Relaxed structures from a DFT study of gaseous AlCl2(OEt); name: dichloro(ethoxo)aluminium

They can include metastable forms and fragments. An ion may have rearranged or come apart. Learned potentials proposed many of the starting structures.

The neutral form of AlCl2(OEt) (1 Al, 2 C, 2 Cl, 5 H and 1 O atoms, singlet), relaxed in ωB97X-D3(BJ):
11
pbc="F F F"
Al -1.896 0.119 0.812
Cl -3.909 0.269 0.351
Cl -1.304 -0.796 2.583
C 1.188 -0.616 -0.723
C 0.663 0.711 -0.208
O -0.755 0.744 -0.235
H 2.281 -0.612 -0.748
H 0.818 -0.806 -1.733
H 0.867 -1.436 -0.073
H 1.02 1.533 -0.837
H 1.027 0.89 0.811

The cation of AlCl2(OEt) (1 Al, 2 C, 2 Cl, 5 H and 1 O atoms, charge +1, doublet), relaxed in ωB97X-D3(BJ):
11
pbc="F F F"
Al -1.949 0.151 0.603
Cl -3.055 -0.039 -1.085
Cl -1.966 -0.444 2.541
C 0.979 -0.748 -0.377
C 0.786 0.726 -0.156
O -0.44 1.13 0.261
H 1.998 -0.951 -0.709
H 0.297 -1.114 -1.151
H 0.815 -1.301 0.554
H 1.024 1.381 -1.035
H 1.509 1.209 0.553

The anion of AlCl2(OEt) (1 Al, 2 C, 2 Cl, 5 H and 1 O atoms, charge -1, doublet), relaxed in ωB97X-D3(BJ):
11
pbc="F F F"
Al -1.502 1.056 1.242
Cl -2.048 -1.018 1.799
Cl 0.079 1.667 2.663
C 1.135 -0.392 -0.432
C -0.24 -0.082 -1.016
O -0.856 0.997 -0.377
H 1.774 0.494 -0.478
H 1.617 -1.21 -0.982
H 1.041 -0.684 0.617
H -0.134 0.158 -2.086
H -0.866 -0.985 -0.95
